Relaxed structures: P63/mmc V2AlC(0001) on Pnma NiGe(101)

11 cells of V2AlC(0001) on 3 of NiGe(101), with [5-4-10] along [10-1]; the film is strained by +4.5% and −2.2% in the plane and −0.6% along its normal. The learned potential PET-MAD placed the film on the substrate, for up to three pairs of terminations. DFT then relaxed up to 6 Å on each side of the interface, with the rest of the substrate held and the rest of the film rigid, and the same atoms of each slab alone.

The interface (22 Al, 22 C, 36 Ge, 36 Ni and 44 V atoms), relaxed in r2SCAN+rVV10:
160
Lattice="0 7.8502 0 -10.2771 0 0 0 0 38.4" pbc="T T F"
Ge -9.422 4.12 7.506
Ge -5.997 4.12 7.506
Ge -2.571 4.12 7.506
Ge -9.418 0.811 8.095
Ge -5.993 0.811 8.095
Ge -2.567 0.811 8.095
Ni -7.706 2.486 8.251
Ni -4.28 2.486 8.251
Ni -0.855 2.486 8.251
Ni -9.421 6.335 8.422
Ni -5.995 6.335 8.422
Ni -2.569 6.335 8.422
Ni -7.708 0.154 9.707
Ni -4.282 0.154 9.707
Ni -0.856 0.154 9.707
Ni -9.422 3.997 9.845
Ni -5.996 3.997 9.845
Ni -2.57 3.997 9.845
Ge -7.709 5.662 9.846
Ge -4.283 5.662 9.846
Ge -0.857 5.662 9.846
Ge -7.709 2.457 10.545
Ge -4.283 2.457 10.545
Ge -0.858 2.457 10.545
Ge -9.42 0.367 11.36
Ge -5.994 0.367 11.36
Ge -2.568 0.367 11.36
Ge -9.418 5.027 12.054
Ge -5.993 5.027 12.054
Ge -2.567 5.027 12.054
Ni -7.705 6.677 12.13
Ni -4.279 6.677 12.13
Ni -0.853 6.677 12.13
Ni -9.421 2.706 12.193
Ni -5.995 2.706 12.193
Ni -2.569 2.706 12.193
Ni -2.578 0.396 13.642
Ni -9.385 0.422 13.684
Ni -6.022 0.417 13.667
Ge -7.716 2.102 13.743
Ge -4.269 2.088 13.708
Ge -0.844 2.069 13.736
Ni -4.306 4.447 13.679
Ni -0.839 4.434 13.67
Ni -7.709 4.457 13.704
Ge -0.878 6.768 14.448
Ge -7.726 6.753 14.522
Ge -4.286 6.768 14.471
Ge -2.551 4.756 15.321
Ge -5.971 4.729 15.436
Ge -9.446 4.713 15.469
Ge -5.868 1.55 15.773
Ge -2.514 1.429 15.876
Ni -7.708 3.116 15.869
Ni -4.124 3.125 15.862
Ni -0.921 3.103 15.877
Ge -9.47 1.488 16.011
Ni -9.537 7.047 16.123
Ni -2.573 7.008 16.159
Ni -5.959 7.098 16.152
Ni -4.07 1.118 17.64
Ni -1.005 0.956 17.682
Ni -2.755 4.75 17.715
Ni -6.355 5.137 17.84
Ge -1.006 6.421 17.849
Ge -4.335 6.67 17.843
Ge -7.817 7.246 17.788
Ni -9.141 5.268 17.87
Ni -6.531 1.357 17.96
Ge -4.74 3.41 18.025
Ge -7.914 3.222 18.102
Ge -0.679 3.417 18.105
V -5.306 0.441 19.915
V -2.518 7.614 19.866
V -8.126 1.145 19.962
V -3.413 2.591 19.966
V -6.26 3.312 20.011
V -1.589 4.751 20.013
V -4.428 5.37 19.959
V -7.253 6.1 19.999
V -9.958 6.905 19.954
V -0.67 1.856 20.055
V -9.115 4.002 20.067
C -3.75 0.915 21.025
C -2.845 5.948 21.022
C -5.634 6.626 21.021
C -0.963 0.183 21.066
C -6.555 1.617 21.061
C -9.362 2.332 21.11
C -1.876 3.079 21.109
C -4.671 3.744 21.116
C -7.506 4.479 21.126
C -0.038 5.249 21.101
C -8.415 7.346 21.104
V -4.05 7.108 22.147
V -9.659 0.675 22.198
V -2.2 1.385 22.183
V -4.978 2.085 22.172
V -7.782 2.808 22.203
V -0.323 3.553 22.228
V -3.111 4.277 22.191
V -5.91 4.978 22.195
V -8.74 5.695 22.221
V -1.27 6.422 22.183
V -6.843 7.813 22.175
Al -5.253 0.449 24.336
Al -8.055 1.163 24.336
Al -0.581 1.876 24.336
Al -3.384 2.59 24.336
Al -6.187 3.304 24.336
Al -8.99 4.018 24.336
Al -1.515 4.731 24.336
Al -4.318 5.445 24.336
Al -7.121 6.158 24.336
Al -9.924 6.872 24.336
Al -2.45 7.586 24.336
V -9.639 0.686 26.478
V -2.165 1.4 26.478
V -4.967 2.113 26.478
V -7.77 2.827 26.478
V -0.296 3.541 26.478
V -3.099 4.254 26.478
V -5.902 4.968 26.478
V -8.705 5.682 26.478
V -1.23 6.395 26.478
V -4.033 7.109 26.478
V -6.836 7.822 26.478
C -0.928 0.206 27.595
C -3.731 0.92 27.595
C -6.534 1.634 27.595
C -9.337 2.347 27.595
C -1.863 3.061 27.595
C -4.666 3.775 27.595
C -7.469 4.488 27.595
C -10.271 5.202 27.595
C -2.797 5.915 27.595
C -5.6 6.629 27.595
C -8.403 7.343 27.595
V -5.297 0.444 28.706
V -8.1 1.158 28.706
V -0.626 1.872 28.706
V -3.429 2.585 28.706
V -6.232 3.299 28.706
V -9.034 4.013 28.706
V -1.56 4.726 28.706
V -4.363 5.44 28.706
V -7.166 6.154 28.706
V -9.969 6.867 28.706
V -2.494 7.581 28.706
Al -9.672 0.678 30.901
Al -2.198 1.391 30.901
Al -5.001 2.105 30.901
Al -7.804 2.819 30.901
Al -0.329 3.532 30.901
Al -3.132 4.246 30.901
Al -5.935 4.96 30.901
Al -8.738 5.673 30.901
Al -1.264 6.387 30.901
Al -4.066 7.101 30.901
Al -6.869 7.814 30.901

The strained slab of P63/mmc V2AlC(0001) alone (22 Al, 22 C and 44 V atoms), relaxed in r2SCAN+rVV10:
88
Lattice="0 7.8502 0 -10.2771 0 0 0 0 24" pbc="T T F"
V -5.371 0.427 6.552
V -8.174 1.141 6.552
V -0.7 1.855 6.552
V -3.503 2.568 6.552
V -6.306 3.282 6.552
V -9.108 3.996 6.552
V -1.634 4.709 6.552
V -4.437 5.423 6.552
V -7.24 6.136 6.552
V -10.043 6.85 6.552
V -2.568 7.564 6.552
C -0.981 0.198 7.581
C -3.784 0.912 7.581
C -6.586 1.626 7.581
C -9.389 2.339 7.581
C -1.915 3.053 7.581
C -4.718 3.767 7.581
C -7.521 4.48 7.581
C -0.046 5.194 7.581
C -2.849 5.908 7.581
C -5.652 6.621 7.581
C -8.455 7.335 7.581
V -9.679 0.683 8.721
V -2.204 1.396 8.721
V -5.007 2.11 8.721
V -7.81 2.824 8.721
V -0.336 3.537 8.721
V -3.139 4.251 8.721
V -5.942 4.965 8.721
V -8.744 5.678 8.721
V -1.27 6.392 8.721
V -4.073 7.106 8.721
V -6.876 7.819 8.721
Al -5.281 0.442 10.873
Al -8.084 1.155 10.873
Al -0.609 1.869 10.873
Al -3.412 2.583 10.873
Al -6.215 3.296 10.873
Al -9.018 4.01 10.873
Al -1.544 4.724 10.873
Al -4.346 5.437 10.873
Al -7.149 6.151 10.873
Al -9.952 6.865 10.873
Al -2.478 7.578 10.873
V -9.667 0.679 13.015
V -2.193 1.392 13.015
V -4.995 2.106 13.015
V -7.798 2.82 13.015
V -0.324 3.533 13.015
V -3.127 4.247 13.015
V -5.93 4.96 13.015
V -8.733 5.674 13.015
V -1.258 6.388 13.015
V -4.061 7.101 13.015
V -6.864 7.815 13.015
C -0.957 0.199 14.133
C -3.76 0.913 14.133
C -6.562 1.626 14.133
C -9.365 2.34 14.133
C -1.891 3.054 14.133
C -4.694 3.767 14.133
C -7.497 4.481 14.133
C -0.022 5.194 14.133
C -2.825 5.908 14.133
C -5.628 6.622 14.133
C -8.431 7.335 14.133
V -5.325 0.437 15.243
V -8.128 1.151 15.243
V -0.654 1.864 15.243
V -3.457 2.578 15.243
V -6.26 3.292 15.243
V -9.063 4.005 15.243
V -1.588 4.719 15.243
V -4.391 5.433 15.243
V -7.194 6.146 15.243
V -9.997 6.86 15.243
V -2.523 7.574 15.243
Al -9.7 0.67 17.438
Al -2.226 1.384 17.438
Al -5.029 2.098 17.438
Al -7.832 2.811 17.438
Al -0.357 3.525 17.438
Al -3.16 4.239 17.438
Al -5.963 4.952 17.438
Al -8.766 5.666 17.438
Al -1.292 6.38 17.438
Al -4.095 7.093 17.438
Al -6.897 7.807 17.438

The interface (22 Al, 22 C, 36 Ge, 36 Ni and 44 V atoms), relaxed in r2SCAN+rVV10:
160
Lattice="0 7.8502 0 -10.2771 0 0 0 0 38.4" pbc="T T F"
Ge -7.71 1.438 7.677
Ge -4.284 1.438 7.677
Ge -0.858 1.438 7.677
Ni -7.707 3.746 7.812
Ni -4.281 3.746 7.812
Ni -0.855 3.746 7.812
Ni -9.425 7.663 7.862
Ni -5.999 7.663 7.862
Ni -2.574 7.663 7.862
Ge -7.71 6.05 8.307
Ge -4.285 6.05 8.307
Ge -0.859 6.05 8.307
Ge -9.418 3.99 9.298
Ge -5.992 3.99 9.298
Ge -2.567 3.99 9.298
Ge -9.419 0.804 9.943
Ge -5.993 0.804 9.943
Ge -2.568 0.804 9.943
Ni -7.706 2.419 10.092
Ni -4.28 2.419 10.092
Ni -0.855 2.419 10.092
Ni -9.422 6.31 10.109
Ni -5.997 6.31 10.109
Ni -2.571 6.31 10.109
Ni -7.709 0.187 11.562
Ni -4.283 0.187 11.562
Ni -0.858 0.187 11.562
Ni -9.421 4.065 11.623
Ni -5.995 4.065 11.623
Ni -2.57 4.065 11.623
Ge -7.709 5.719 11.673
Ge -4.283 5.719 11.673
Ge -0.857 5.719 11.673
Ge -7.709 2.523 12.386
Ge -4.284 2.523 12.386
Ge -0.858 2.523 12.386
Ge -9.434 0.445 13.174
Ge -5.973 0.448 13.175
Ge -2.573 0.442 13.212
Ni -7.692 6.739 13.845
Ge -9.434 5.096 13.864
Ge -5.955 5.089 13.886
Ge -2.574 5.111 13.898
Ni -9.435 2.783 13.998
Ni -5.994 2.781 14.007
Ni -2.566 2.8 14.015
Ni -4.28 6.757 14.02
Ni -0.87 6.756 13.983
Ni -7.706 4.524 15.43
Ni -9.472 0.565 15.48
Ni -5.995 0.575 15.483
Ni -0.824 4.521 15.499
Ni -2.589 0.518 15.563
Ge -7.719 2.206 15.576
Ge -4.265 2.218 15.615
Ge -0.882 2.196 15.615
Ni -4.266 4.549 15.566
Ge -7.802 6.806 16.084
Ge -0.829 6.82 16.324
Ge -4.447 6.868 16.393
Ge -2.467 4.668 17.344
Ge -9.351 4.826 17.389
Ge -5.92 4.91 17.406
Ge -9.255 1.597 17.737
Ge -5.921 1.642 17.724
Ni -7.628 3.275 17.734
Ge -2.561 1.405 17.832
Ni -4.216 3.224 17.82
Ni -0.73 3.204 17.773
Ni -2.616 6.899 17.803
Ni -9.301 7.146 17.799
Ni -6.449 7.252 17.819
V -0.761 5.511 19.683
V -8.218 6.198 19.743
V -10.14 0.493 19.848
V -7.331 1.2 19.75
V -9.193 3.326 19.768
V -6.316 4.018 19.786
V -3.581 4.842 19.803
V -5.352 6.899 19.798
V -4.456 1.906 19.886
V -1.738 2.639 19.854
V -2.661 7.707 19.958
C -9.462 5.013 20.827
C -6.631 5.709 20.849
C -5.738 0.715 20.899
C -0.131 2.163 20.921
C -7.594 2.86 20.871
C -4.779 3.585 20.93
C -1.993 4.332 20.87
C -1.053 7.153 20.912
C -8.538 7.847 20.868
C -3.834 6.452 20.983
C -2.926 1.48 21.055
V -8.809 1.669 22.008
V -6.042 2.386 22.025
V -0.404 3.85 21.982
V -7.89 4.533 21.977
V -5.092 5.246 22.03
V -2.252 5.958 22.018
V -9.748 6.646 21.987
V -6.955 7.369 21.987
V -4.183 0.259 22.088
V -1.329 0.982 22.072
V -3.219 3.153 22.054
Al -10.021 0.491 24.168
Al -7.218 1.205 24.168
Al -4.415 1.919 24.168
Al -1.613 2.632 24.168
Al -9.087 3.346 24.168
Al -6.284 4.06 24.168
Al -3.481 4.773 24.168
Al -0.678 5.487 24.168
Al -8.153 6.201 24.168
Al -5.35 6.914 24.168
Al -2.547 7.628 24.168
V -4.13 0.255 26.31
V -1.328 0.968 26.31
V -8.802 1.682 26.31
V -5.999 2.396 26.31
V -3.196 3.109 26.31
V -0.393 3.823 26.31
V -7.867 4.537 26.31
V -5.065 5.25 26.31
V -2.262 5.964 26.31
V -9.736 6.678 26.31
V -6.933 7.391 26.31
C -8.5 0.021 27.428
C -5.697 0.734 27.428
C -2.894 1.448 27.428
C -0.091 2.162 27.428
C -7.566 2.875 27.428
C -4.763 3.589 27.428
C -1.96 4.303 27.428
C -9.434 5.016 27.428
C -6.632 5.73 27.428
C -3.829 6.444 27.428
C -1.026 7.157 27.428
V -10.066 0.496 28.538
V -7.263 1.21 28.538
V -4.46 1.924 28.538
V -1.657 2.637 28.538
V -9.132 3.351 28.538
V -6.329 4.065 28.538
V -3.526 4.778 28.538
V -0.723 5.492 28.538
V -8.197 6.205 28.538
V -5.394 6.919 28.538
V -2.592 7.633 28.538
Al -4.164 0.263 30.733
Al -1.361 0.976 30.733
Al -8.835 1.69 30.733
Al -6.032 2.404 30.733
Al -3.229 3.117 30.733
Al -0.427 3.831 30.733
Al -7.901 4.545 30.733
Al -5.098 5.258 30.733
Al -2.295 5.972 30.733
Al -9.769 6.686 30.733
Al -6.967 7.399 30.733
